Relaxed crystal structures

ScCoNi3As4 (P63/mmc), relaxed in r2SCAN+rVV10:
{"group": "P6_3/mmc", "cell": {"a": 7.589, "c": 5.459}, "sites": [["Sc", "2a", 0, 0, 0], ["Co", "2c", "1/3", "2/3", 0.25], ["Ni", "6g", 0.5, 0, 0], ["As", "2d", "1/3", "2/3", 0.75], ["As", "6h", 0.17, 0.34, 0.25]]}

ScCoNi3As4 (P3m1), relaxed in r2SCAN+rVV10:
{"group": "P3m1", "cell": {"a": 3.842, "c": 10.741}, "sites": [["Sc", "1a", 0, 0, 0], ["As", "1b", "1/3", "2/3", 0.1546], ["Ni", "1a", 0, 0, 0.2506], ["As", "1c", "2/3", "1/3", 0.3998], ["Co", "1b", "1/3", "2/3", 0.3728], ["Ni", "1c", "2/3", "1/3", 0.631], ["As", "1b", "1/3", "2/3", 0.5947], ["Ni", "1a", 0, 0, 0.7477], ["As", "1c", "2/3", "1/3", 0.8485]]}

ScCoNi3As4 (P3m1), relaxed in r2SCAN+rVV10:
{"group": "P3m1", "cell": {"a": 3.726, "c": 11.188}, "sites": [["Sc", "1a", 0, 0, 0], ["As", "1b", "1/3", "2/3", 0.146], ["Co", "1c", "2/3", "1/3", 0.2138], ["Ni", "1b", "1/3", "2/3", 0.3538], ["As", "1c", "2/3", "1/3", 0.4223], ["Ni", "1a", 0, 0, 0.5241], ["As", "1b", "1/3", "2/3", 0.647], ["Ni", "1a", 0, 0, 0.7469], ["As", "1c", "2/3", "1/3", 0.8458]]}

ScCoNi3As4 (P3m1), relaxed in r2SCAN+rVV10:
{"group": "P3m1", "cell": {"a": 3.711, "c": 90.696}, "sites": [["As", "1a", 0, 0, 0], ["As", "1b", "1/3", "2/3", 0.0359], ["As", "1c", "2/3", "1/3", 0.0717], ["As", "1a", 0, 0, 0.1075], ["As", "1b", "1/3", "2/3", 0.1433], ["As", "1c", "2/3", "1/3", 0.179], ["As", "1a", 0, 0, 0.2148], ["As", "1b", "1/3", "2/3", 0.2506], ["As", "1c", "2/3", "1/3", 0.2874], ["Sc", "1c", "2/3", "1/3", 0.0183], ["Sc", "1a", 0, 0, 0.0539], ["Sc", "1b", "1/3", "2/3", 0.0896], ["Sc", "1c", "2/3", "1/3", 0.1254], ["Sc", "1a", 0, 0, 0.1612], ["Sc", "1b", "1/3", "2/3", 0.1969], ["Sc", "1c", "2/3", "1/3", 0.2325], ["Sc", "1a", 0, 0, 0.2679], ["As", "1b", "1/3", "2/3", 0.313], ["As", "1c", "2/3", "1/3", 0.34], ["As", "1b", "1/3", "2/3", 0.3666], ["As", "1c", "2/3", "1/3", 0.3934], ["As", "1b", "1/3", "2/3", 0.4202], ["As", "1c", "2/3", "1/3", 0.447], ["As", "1b", "1/3", "2/3", 0.4738], ["As", "1c", "2/3", "1/3", 0.5006], ["As", "1b", "1/3", "2/3", 0.5274], ["As", "1c", "2/3", "1/3", 0.5541], ["As", "1b", "1/3", "2/3", 0.5809], ["As", "1c", "2/3", "1/3", 0.6077], ["As", "1b", "1/3", "2/3", 0.6345], ["As", "1c", "2/3", "1/3", 0.6613], ["As", "1b", "1/3", "2/3", 0.6881], ["As", "1c", "2/3", "1/3", 0.7148], ["As", "1b", "1/3", "2/3", 0.7416], ["As", "1c", "2/3", "1/3", 0.7685], ["As", "1b", "1/3", "2/3", 0.7952], ["As", "1c", "2/3", "1/3", 0.822], ["As", "1b", "1/3", "2/3", 0.8488], ["As", "1c", "2/3", "1/3", 0.8756], ["As", "1b", "1/3", "2/3", 0.904], ["Ni", "1a", 0, 0, 0.2992], ["Ni", "1a", 0, 0, 0.3263], ["Ni", "1a", 0, 0, 0.3532], ["Ni", "1a", 0, 0, 0.38], ["Ni", "1a", 0, 0, 0.4068], ["Ni", "1a", 0, 0, 0.4336], ["Ni", "1a", 0, 0, 0.4604], ["Ni", "1a", 0, 0, 0.4872], ["Ni", "1a", 0, 0, 0.514], ["Ni", "1a", 0, 0, 0.5407], ["Ni", "1a", 0, 0, 0.5675], ["Ni", "1a", 0, 0, 0.5943], ["Ni", "1a", 0, 0, 0.6211], ["Ni", "1a", 0, 0, 0.6479], ["Ni", "1a", 0, 0, 0.6747], ["Ni", "1a", 0, 0, 0.7015], ["Ni", "1a", 0, 0, 0.7283], ["Ni", "1a", 0, 0, 0.7551], ["Ni", "1a", 0, 0, 0.7818], ["Ni", "1a", 0, 0, 0.8086], ["Ni", "1a", 0, 0, 0.8354], ["Ni", "1a", 0, 0, 0.8623], ["Ni", "1a", 0, 0, 0.8888], ["Ni", "1a", 0, 0, 0.9154], ["Co", "1c", "2/3", "1/3", 0.9267], ["Co", "1b", "1/3", "2/3", 0.9332], ["Co", "1a", 0, 0, 0.9437], ["Co", "1c", "2/3", "1/3", 0.9535], ["Co", "1b", "1/3", "2/3", 0.9616], ["Co", "1a", 0, 0, 0.9716], ["Co", "1c", "2/3", "1/3", 0.9803], ["Co", "1b", "1/3", "2/3", 0.99]]}

ScCoNi3As4 (P21/m), relaxed in r2SCAN+rVV10:
{"group": "P2_1/m", "cell": {"a": 6.642, "b": 3.679, "c": 10.764, "beta": 88.91}, "sites": [["Sc", "2e", 0.7566, 0.25, 0.5015], ["Co", "2e", 0.0784, 0.25, 0.1168], ["Ni", "2e", 0.7126, 0.25, -0.0014], ["Ni", "2e", 0.741, 0.25, 0.2426], ["Ni", "2e", 0.7223, 0.25, 0.7551], ["As", "2e", 0.4268, 0.25, 0.1268], ["As", "2e", 0.1237, 0.25, 0.891], ["As", "2e", 0.0827, 0.25, 0.3387], ["As", "2e", 0.4134, 0.25, 0.6508]]}

ScCoNi3As4 (Pm), relaxed in r2SCAN+rVV10:
{"group": "Pm", "cell": {"a": 6.52, "b": 3.644, "c": 33.184, "beta": 87.39}, "sites": [["As", "1a", 0.125, 0, 0], ["As", "1b", 0.5968, 0.5, -0.0006], ["As", "1a", 0.3404, 0, 0.09], ["As", "1b", 0.8477, 0.5, 0.0857], ["As", "1a", 0.0716, 0, 0.1826], ["As", "1b", 0.5794, 0.5, 0.1738], ["As", "1a", 0.3214, 0, 0.2649], ["As", "1b", 0.7753, 0.5, 0.2653], ["As", "1a", 0.9552, 0, 0.3355], ["As", "1b", 0.4451, 0.5, 0.3396], ["As", "1a", 0.2655, 0, 0.411], ["As", "1b", 0.7679, 0.5, 0.411], ["As", "1a", 0.9095, 0, 0.4841], ["As", "1b", 0.4089, 0.5, 0.4838], ["As", "1a", 0.2339, 0, 0.5569], ["As", "1b", 0.7338, 0.5, 0.5568], ["As", "1a", 0.8738, 0, 0.6308], ["As", "1b", 0.374, 0.5, 0.6308], ["As", "1a", 0.1983, 0, 0.7008], ["As", "1b", 0.6977, 0.5, 0.7009], ["As", "1a", 0.8356, 0, 0.8017], ["As", "1b", 0.3346, 0.5, 0.8017], ["As", "1a", 0.4769, 0, 0.9], ["As", "1b", 0.9713, 0.5, 0.8995], ["Ni", "1a", 0.6248, 0, 0.3014], ["Ni", "1b", 0.1488, 0.5, 0.2975], ["Ni", "1a", 0.6076, 0, 0.3741], ["Ni", "1b", 0.1041, 0.5, 0.3724], ["Ni", "1a", 0.5887, 0, 0.4472], ["Ni", "1b", 0.0861, 0.5, 0.4468], ["Ni", "1a", 0.5707, 0, 0.5207], ["Ni", "1b", 0.0728, 0.5, 0.5207], ["Ni", "1a", 0.5553, 0, 0.5943], ["Ni", "1b", 0.055, 0.5, 0.5944], ["Ni", "1a", 0.5342, 0, 0.6686], ["Ni", "1b", 0.0338, 0.5, 0.6685], ["Sc", "1a", 0.5157, 0, 0.7546], ["Sc", "1b", 0.015, 0.5, 0.7545], ["Sc", "1a", 0.1555, 0, 0.8514], ["Sc", "1b", 0.6537, 0.5, 0.851], ["Sc", "1a", 0.7959, 0, 0.949], ["Sc", "1b", 0.2909, 0.5, 0.9466], ["Co", "1a", 0.0307, 0, 0.0678], ["Ni", "1a", 0.6419, 0, 0.0475], ["Co", "1b", 0.928, 0.5, 0.0165], ["Ni", "1b", 0.3015, 0.5, 0.039], ["Co", "1a", 0.3909, 0, 0.1577], ["Ni", "1a", 0.7999, 0, 0.1382], ["Co", "1b", 0.5238, 0.5, 0.1063], ["Ni", "1b", 0.1209, 0.5, 0.1293], ["Co", "1a", 0.9771, 0, 0.2552], ["Ni", "1a", 0.6068, 0, 0.2232], ["Co", "1b", 0.8864, 0.5, 0.1998], ["Ni", "1b", 0.2806, 0.5, 0.216]]}

ScCoNi3As4 (P21/m), relaxed in r2SCAN+rVV10:
{"group": "P2_1/m", "cell": {"a": 6.497, "b": 3.677, "c": 43.867, "beta": 87.18}, "sites": [["Sc", "2e", 0.7534, 0.25, 0], ["Sc", "2e", 0.3969, 0.25, 0.0737], ["Sc", "2e", 0.884, 0.75, 0.0733], ["Sc", "2e", 0.2358, 0.25, 0.1507], ["Co", "2e", 0.5297, 0.75, 0.1293], ["Co", "2e", 0.6359, 0.25, 0.1673], ["Co", "2e", 0.1113, 0.75, 0.201], ["Co", "2e", 0.9945, 0.25, 0.2446], ["Ni", "2e", 0.9029, 0.75, 0.1438], ["Ni", "2e", 0.7117, 0.75, 0.2163], ["Ni", "2e", 0.3787, 0.25, 0.2193], ["Ni", "2e", 0.3188, 0.25, 0.279], ["Ni", "2e", 0.8, 0.75, 0.2761], ["Ni", "2e", 0.3044, 0.25, 0.3342], ["Ni", "2e", 0.8101, 0.75, 0.3327], ["Ni", "2e", 0.2875, 0.25, 0.3893], ["Ni", "2e", 0.7897, 0.75, 0.3888], ["Ni", "2e", 0.2683, 0.25, 0.4447], ["Ni", "2e", 0.7662, 0.75, 0.4446], ["Ni", "2e", 0.2496, 0.25, 0.5], ["As", "2e", 0.0704, 0.25, 0.0374], ["As", "2e", 0.569, 0.75, 0.0366], ["As", "2e", 0.727, 0.25, 0.1152], ["As", "2e", 0.1999, 0.75, 0.1092], ["As", "2e", 0.9228, 0.25, 0.1919], ["As", "2e", 0.4482, 0.75, 0.1826], ["As", "2e", 0.6411, 0.25, 0.2525], ["As", "2e", 0.1933, 0.75, 0.251], ["As", "2e", 0.9751, 0.25, 0.305], ["As", "2e", 0.4809, 0.75, 0.3081], ["As", "2e", 0.6296, 0.25, 0.3619], ["As", "2e", 0.1274, 0.75, 0.3619], ["As", "2e", 0.9462, 0.25, 0.4169], ["As", "2e", 0.4472, 0.75, 0.4168], ["As", "2e", 0.5895, 0.25, 0.4723], ["As", "2e", 0.0895, 0.75, 0.4723]]}

ScCoNi3As4 (Pmm2), relaxed in r2SCAN+rVV10:
{"group": "Pmm2", "cell": {"a": 5.135, "b": 3.642, "c": 57.512}, "sites": [["Co", "2e", 0.2574, 0, 0], ["Co", "1b", 0, 0.5, 0.9357], ["Co", "1d", 0.5, 0.5, 0.9391], ["Co", "2e", 0.2491, 0, 0.9575], ["Co", "1b", 0, 0.5, 0.9759], ["Co", "1d", 0.5, 0.5, 0.9801], ["As", "1b", 0, 0.5, 0.0154], ["As", "1c", 0.5, 0, 0.0392], ["Sc", "1a", 0, 0, 0.0485], ["As", "1b", 0, 0.5, 0.0812], ["Sc", "1d", 0.5, 0.5, 0.0786], ["As", "1c", 0.5, 0, 0.1134], ["Sc", "1a", 0, 0, 0.1154], ["As", "1b", 0, 0.5, 0.1497], ["Sc", "1d", 0.5, 0.5, 0.1489], ["As", "1c", 0.5, 0, 0.1835], ["Sc", "1a", 0, 0, 0.1843], ["As", "1b", 0, 0.5, 0.2197], ["Sc", "1d", 0.5, 0.5, 0.2179], ["As", "1c", 0.5, 0, 0.2522], ["Sc", "1a", 0, 0, 0.2545], ["As", "1b", 0, 0.5, 0.2931], ["Sc", "1d", 0.5, 0.5, 0.285], ["As", "1c", 0.5, 0, 0.3187], ["Ni", "2f", 0.2452, 0.5, 0.332], ["Ni", "2e", 0.2485, 0, 0.3856], ["Ni", "2f", 0.2496, 0.5, 0.4385], ["Ni", "2e", 0.25, 0, 0.4914], ["Ni", "2f", 0.2502, 0.5, 0.5445], ["Ni", "2e", 0.2503, 0, 0.5975], ["Ni", "2f", 0.2499, 0.5, 0.6506], ["Ni", "2e", 0.2499, 0, 0.7036], ["Ni", "2f", 0.2499, 0.5, 0.7566], ["Ni", "2e", 0.2499, 0, 0.8097], ["Ni", "2f", 0.2485, 0.5, 0.8625], ["Ni", "2e", 0.2527, 0, 0.9145], ["As", "1a", 0, 0, 0.3491], ["As", "1d", 0.5, 0.5, 0.3683], ["As", "1b", 0, 0.5, 0.4027], ["As", "1c", 0.5, 0, 0.4211], ["As", "1a", 0, 0, 0.4558], ["As", "1d", 0.5, 0.5, 0.4742], ["As", "1b", 0, 0.5, 0.5088], ["As", "1c", 0.5, 0, 0.5272], ["As", "1a", 0, 0, 0.5618], ["As", "1d", 0.5, 0.5, 0.5803], ["As", "1b", 0, 0.5, 0.6148], ["As", "1c", 0.5, 0, 0.6334], ["As", "1a", 0, 0, 0.6678], ["As", "1d", 0.5, 0.5, 0.6864], ["As", "1b", 0, 0.5, 0.7208], ["As", "1c", 0.5, 0, 0.7394], ["As", "1a", 0, 0, 0.7739], ["As", "1d", 0.5, 0.5, 0.7923], ["As", "1b", 0, 0.5, 0.8269], ["As", "1c", 0.5, 0, 0.8453], ["As", "1a", 0, 0, 0.8806], ["As", "1d", 0.5, 0.5, 0.898]]}

ScCoNi3As4 (R3m), relaxed in r2SCAN+rVV10:
{"group": "R3m", "cell": {"a": 3.723, "c": 236.273}, "sites": [["As", "3a", 0, 0, 0], ["As", "3a", 0, 0, 0.6804], ["As", "3a", 0, 0, 0.3608], ["As", "3a", 0, 0, 0.0412], ["As", "3a", 0, 0, 0.7215], ["As", "3a", 0, 0, 0.4019], ["As", "3a", 0, 0, 0.0822], ["As", "3a", 0, 0, 0.763], ["Sc", "3a", 0, 0, 0.3403], ["Sc", "3a", 0, 0, 0.0206], ["Sc", "3a", 0, 0, 0.701], ["Sc", "3a", 0, 0, 0.3813], ["Sc", "3a", 0, 0, 0.0617], ["Sc", "3a", 0, 0, 0.742], ["Sc", "3a", 0, 0, 0.4222], ["As", "3a", 0, 0, 0.1062], ["As", "3a", 0, 0, 0.7831], ["As", "3a", 0, 0, 0.1267], ["As", "3a", 0, 0, 0.8036], ["As", "3a", 0, 0, 0.1472], ["As", "3a", 0, 0, 0.8241], ["As", "3a", 0, 0, 0.1677], ["As", "3a", 0, 0, 0.8446], ["As", "3a", 0, 0, 0.1882], ["As", "3a", 0, 0, 0.8651], ["As", "3a", 0, 0, 0.2087], ["As", "3a", 0, 0, 0.8857], ["As", "3a", 0, 0, 0.2292], ["As", "3a", 0, 0, 0.9062], ["As", "3a", 0, 0, 0.2498], ["As", "3a", 0, 0, 0.9267], ["As", "3a", 0, 0, 0.2703], ["As", "3a", 0, 0, 0.9472], ["As", "3a", 0, 0, 0.2904], ["As", "3a", 0, 0, 0.9677], ["Ni", "3a", 0, 0, 0.4342], ["Ni", "3a", 0, 0, 0.4446], ["Ni", "3a", 0, 0, 0.4549], ["Ni", "3a", 0, 0, 0.4651], ["Ni", "3a", 0, 0, 0.4754], ["Ni", "3a", 0, 0, 0.4856], ["Ni", "3a", 0, 0, 0.4959], ["Ni", "3a", 0, 0, 0.5062], ["Ni", "3a", 0, 0, 0.5164], ["Ni", "3a", 0, 0, 0.5267], ["Ni", "3a", 0, 0, 0.5369], ["Ni", "3a", 0, 0, 0.5472], ["Ni", "3a", 0, 0, 0.5575], ["Ni", "3a", 0, 0, 0.5677], ["Ni", "3a", 0, 0, 0.578], ["Ni", "3a", 0, 0, 0.5882], ["Ni", "3a", 0, 0, 0.5985], ["Ni", "3a", 0, 0, 0.6088], ["Ni", "3a", 0, 0, 0.6191], ["Ni", "3a", 0, 0, 0.6296], ["Ni", "3a", 0, 0, 0.3039], ["Co", "3a", 0, 0, 0.642], ["Co", "3a", 0, 0, 0.9785], ["Co", "3a", 0, 0, 0.3153], ["Co", "3a", 0, 0, 0.6523], ["Co", "3a", 0, 0, 0.9892], ["Co", "3a", 0, 0, 0.3258], ["Co", "3a", 0, 0, 0.663]]}

ScCoNi3As4 (R3m), relaxed in r2SCAN+rVV10:
{"group": "R3m", "cell": {"a": 3.706, "c": 238.906}, "sites": [["As", "3a", 0, 0, 0], ["As", "3a", 0, 0, 0.6807], ["As", "3a", 0, 0, 0.361], ["As", "3a", 0, 0, 0.0413], ["As", "3a", 0, 0, 0.7215], ["As", "3a", 0, 0, 0.4018], ["As", "3a", 0, 0, 0.082], ["As", "3a", 0, 0, 0.7627], ["Sc", "3a", 0, 0, 0.3409], ["Sc", "3a", 0, 0, 0.021], ["Sc", "3a", 0, 0, 0.7012], ["Sc", "3a", 0, 0, 0.3814], ["Sc", "3a", 0, 0, 0.0616], ["Sc", "3a", 0, 0, 0.7418], ["Sc", "3a", 0, 0, 0.4219], ["As", "3a", 0, 0, 0.1058], ["As", "3a", 0, 0, 0.7827], ["As", "3a", 0, 0, 0.1261], ["As", "3a", 0, 0, 0.803], ["As", "3a", 0, 0, 0.1465], ["As", "3a", 0, 0, 0.8234], ["As", "3a", 0, 0, 0.1669], ["As", "3a", 0, 0, 0.8437], ["As", "3a", 0, 0, 0.1872], ["As", "3a", 0, 0, 0.8641], ["As", "3a", 0, 0, 0.2076], ["As", "3a", 0, 0, 0.8844], ["As", "3a", 0, 0, 0.2279], ["As", "3a", 0, 0, 0.9048], ["As", "3a", 0, 0, 0.2483], ["As", "3a", 0, 0, 0.9252], ["As", "3a", 0, 0, 0.2687], ["As", "3a", 0, 0, 0.9455], ["As", "3a", 0, 0, 0.289], ["As", "3a", 0, 0, 0.9666], ["Ni", "3a", 0, 0, 0.4339], ["Ni", "3a", 0, 0, 0.4442], ["Ni", "3a", 0, 0, 0.4544], ["Ni", "3a", 0, 0, 0.4646], ["Ni", "3a", 0, 0, 0.4748], ["Ni", "3a", 0, 0, 0.4849], ["Ni", "3a", 0, 0, 0.4951], ["Ni", "3a", 0, 0, 0.5053], ["Ni", "3a", 0, 0, 0.5155], ["Ni", "3a", 0, 0, 0.5257], ["Ni", "3a", 0, 0, 0.5358], ["Ni", "3a", 0, 0, 0.546], ["Ni", "3a", 0, 0, 0.5562], ["Ni", "3a", 0, 0, 0.5664], ["Ni", "3a", 0, 0, 0.5766], ["Ni", "3a", 0, 0, 0.5867], ["Ni", "3a", 0, 0, 0.5969], ["Ni", "3a", 0, 0, 0.6071], ["Ni", "3a", 0, 0, 0.6173], ["Ni", "3a", 0, 0, 0.6274], ["Ni", "3a", 0, 0, 0.6375], ["Co", "3a", 0, 0, 0.3083], ["Co", "3a", 0, 0, 0.9779], ["Co", "3a", 0, 0, 0.6483], ["Co", "3a", 0, 0, 0.3186], ["Co", "3a", 0, 0, 0.9888], ["Co", "3a", 0, 0, 0.6587], ["Co", "3a", 0, 0, 0.3291]]}

ScCoNi3As4 (Pm), relaxed in r2SCAN+rVV10:
{"group": "Pm", "cell": {"a": 6.527, "b": 3.634, "c": 44.242, "beta": 93.03}, "sites": [["As", "1a", 0.125, 0, 0], ["As", "1b", 0.5846, 0.5, -0.0004], ["As", "1a", 0.3695, 0, 0.0679], ["As", "1b", 0.8754, 0.5, 0.065], ["As", "1a", 0.1481, 0, 0.136], ["As", "1b", 0.6464, 0.5, 0.1321], ["As", "1a", 0.4231, 0, 0.2039], ["As", "1b", 0.9153, 0.5, 0.2], ["As", "1a", 0.1756, 0, 0.2692], ["As", "1b", 0.7224, 0.5, 0.2687], ["As", "1a", 0.5535, 0, 0.3233], ["As", "1b", 0.061, 0.5, 0.3244], ["As", "1a", 0.2377, 0, 0.3784], ["As", "1b", 0.7357, 0.5, 0.3781], ["As", "1a", 0.5971, 0, 0.4331], ["As", "1b", 0.0977, 0.5, 0.4329], ["As", "1a", 0.2752, 0, 0.4882], ["As", "1b", 0.7753, 0.5, 0.4881], ["As", "1a", 0.6372, 0, 0.5433], ["As", "1b", 0.1369, 0.5, 0.5434], ["As", "1a", 0.3143, 0, 0.5983], ["As", "1b", 0.8144, 0.5, 0.5983], ["As", "1a", 0.678, 0, 0.654], ["As", "1b", 0.1781, 0.5, 0.654], ["As", "1a", 0.3545, 0, 0.7033], ["As", "1b", 0.8544, 0.5, 0.7033], ["As", "1a", 0.04, 0, 0.7774], ["As", "1b", 0.5397, 0.5, 0.7774], ["As", "1a", 0.7279, 0, 0.8511], ["As", "1b", 0.2265, 0.5, 0.8511], ["As", "1a", 0.4189, 0, 0.9248], ["As", "1b", 0.9109, 0.5, 0.9247], ["Ni", "1a", 0.875, 0, 0.2961], ["Ni", "1b", 0.3742, 0.5, 0.2921], ["Ni", "1a", 0.8985, 0, 0.3507], ["Ni", "1b", 0.3968, 0.5, 0.3493], ["Ni", "1a", 0.9157, 0, 0.4056], ["Ni", "1b", 0.4193, 0.5, 0.4053], ["Ni", "1a", 0.9377, 0, 0.4606], ["Ni", "1b", 0.4348, 0.5, 0.4606], ["Ni", "1a", 0.9559, 0, 0.5158], ["Ni", "1b", 0.4561, 0.5, 0.5158], ["Ni", "1a", 0.9756, 0, 0.5709], ["Ni", "1b", 0.4761, 0.5, 0.5709], ["Ni", "1a", 0.9943, 0, 0.626], ["Ni", "1b", 0.4938, 0.5, 0.626], ["Co", "1a", 0.0187, 0, 0.6818], ["Co", "1b", 0.5188, 0.5, 0.6818], ["Sc", "1a", 0.6963, 0, 0.7409], ["Sc", "1b", 0.1962, 0.5, 0.7409], ["Sc", "1a", 0.3837, 0, 0.8145], ["Sc", "1b", 0.8832, 0.5, 0.8144], ["Sc", "1a", 0.0715, 0, 0.888], ["Sc", "1b", 0.5702, 0.5, 0.8876], ["Sc", "1a", 0.7613, 0, 0.9622], ["Sc", "1b", 0.2541, 0.5, 0.9594], ["Co", "1a", 0.049, 0, 0.0505], ["Ni", "1a", 0.6486, 0, 0.0359], ["Ni", "1b", 0.9276, 0.5, 0.0123], ["Ni", "1b", 0.3092, 0.5, 0.0289], ["Co", "1a", 0.4566, 0, 0.1189], ["Ni", "1a", 0.8509, 0, 0.1037], ["Co", "1b", 0.5625, 0.5, 0.0804], ["Ni", "1b", 0.1706, 0.5, 0.097], ["Co", "1a", 0.1013, 0, 0.1873], ["Ni", "1a", 0.6948, 0, 0.1718], ["Co", "1b", 0.967, 0.5, 0.1493], ["Ni", "1b", 0.374, 0.5, 0.1648], ["Ni", "1a", 0.5115, 0, 0.257], ["Ni", "1a", 0.8903, 0, 0.2376], ["Co", "1b", 0.6086, 0.5, 0.2187], ["Ni", "1b", 0.2147, 0.5, 0.232]]}

ScCoNi3As4 (Pm), relaxed in r2SCAN+rVV10:
{"group": "Pm", "cell": {"a": 6.316, "b": 3.7, "c": 46, "beta": 91.13}, "sites": [["As", "1a", 0, 0, 0], ["As", "1b", 0.4685, 0.5, 0.0036], ["As", "1a", 0.3252, 0, 0.0736], ["As", "1b", 0.8196, 0.5, 0.0742], ["As", "1a", 0.6639, 0, 0.145], ["As", "1b", 0.1627, 0.5, 0.145], ["As", "1a", 0.0045, 0, 0.2161], ["As", "1b", 0.5042, 0.5, 0.2161], ["As", "1a", 0.3453, 0, 0.2892], ["As", "1b", 0.8453, 0.5, 0.2893], ["Sc", "1a", 0.6579, 0, 0.0381], ["Sc", "1b", 0.1466, 0.5, 0.0398], ["Sc", "1a", -0.0061, 0, 0.1094], ["Sc", "1b", 0.4917, 0.5, 0.1098], ["Sc", "1a", 0.334, 0, 0.1802], ["Sc", "1b", 0.8335, 0.5, 0.1802], ["Sc", "1a", 0.6748, 0, 0.2505], ["Sc", "1b", 0.1746, 0.5, 0.2505], ["As", "1a", 0.0226, 0, 0.3403], ["As", "1b", 0.5226, 0.5, 0.3403], ["As", "1a", 0.3595, 0, 0.3939], ["As", "1b", 0.8596, 0.5, 0.3939], ["As", "1a", 0.0378, 0, 0.4469], ["As", "1b", 0.5378, 0.5, 0.4468], ["As", "1a", 0.3748, 0, 0.5002], ["As", "1b", 0.8748, 0.5, 0.5002], ["As", "1a", 0.0529, 0, 0.5535], ["As", "1b", 0.5529, 0.5, 0.5535], ["As", "1a", 0.3904, 0, 0.6068], ["As", "1b", 0.8903, 0.5, 0.6068], ["As", "1a", 0.0681, 0, 0.66], ["As", "1b", 0.5682, 0.5, 0.6601], ["As", "1a", 0.4055, 0, 0.7133], ["As", "1b", 0.9058, 0.5, 0.7134], ["As", "1a", 0.0842, 0, 0.7667], ["As", "1b", 0.583, 0.5, 0.7665], ["As", "1a", 0.4215, 0, 0.8199], ["As", "1b", 0.922, 0.5, 0.8203], ["As", "1a", 0.1055, 0, 0.8755], ["As", "1b", 0.5905, 0.5, 0.8775], ["Ni", "1a", 0.6842, 0, 0.313], ["Ni", "1b", 0.1842, 0.5, 0.313], ["Ni", "1a", 0.6903, 0, 0.3667], ["Ni", "1b", 0.1904, 0.5, 0.3667], ["Ni", "1a", 0.6988, 0, 0.4202], ["Ni", "1b", 0.1987, 0.5, 0.4202], ["Ni", "1a", 0.7065, 0, 0.4735], ["Ni", "1b", 0.2064, 0.5, 0.4735], ["Ni", "1a", 0.7135, 0, 0.5269], ["Ni", "1b", 0.2137, 0.5, 0.5269], ["Ni", "1a", 0.7218, 0, 0.5801], ["Ni", "1b", 0.2218, 0.5, 0.5801], ["Ni", "1a", 0.7289, 0, 0.6334], ["Ni", "1b", 0.2292, 0.5, 0.6334], ["Ni", "1a", 0.7373, 0, 0.6866], ["Ni", "1b", 0.2366, 0.5, 0.6866], ["Ni", "1a", 0.744, 0, 0.7399], ["Ni", "1b", 0.2452, 0.5, 0.74], ["Ni", "1a", 0.7535, 0, 0.7929], ["Ni", "1b", 0.2511, 0.5, 0.7937], ["Ni", "1a", 0.7596, 0, 0.8449], ["Ni", "1b", 0.2647, 0.5, 0.8472], ["Ni", "1a", 0.7738, 0, 0.896], ["Ni", "1b", 0.2539, 0.5, 0.9019], ["Co", "1a", 0.4638, 0, 0.922], ["Co", "1b", 0.8288, 0.5, 0.9268], ["Co", "1a", 0.0911, 0, 0.9299], ["Co", "1b", 0.4848, 0.5, 0.951], ["Co", "1a", 0.7473, 0, 0.956], ["Co", "1b", 0.1075, 0.5, 0.9605], ["Co", "1a", 0.3376, 0, 0.9768], ["Co", "1b", 0.8021, 0.5, 0.9873]]}

ScCoNi3As4 (P21/c), relaxed in r2SCAN+rVV10:
{"group": "P2_1/c", "cell": {"a": 11.075, "b": 6.546, "c": 7.28, "beta": 90.13}, "sites": [["Sc", "4e", 0.1786, 0.2487, 0.1255], ["Co", "4e", 0.4079, 0.0514, 0.6251], ["Ni", "4e", 0.0785, 0.5518, 0.3754], ["Ni", "4e", 0.0786, 0.5526, 0.8751], ["Ni", "4e", 0.4055, 0.051, 0.1262], ["As", "4e", 0.0252, 0.7492, 0.125], ["As", "4e", 0.2861, 0.5539, 0.8797], ["As", "4e", 0.2868, 0.5542, 0.3713], ["As", "4e", 0.489, 0.2472, 0.3752]]}
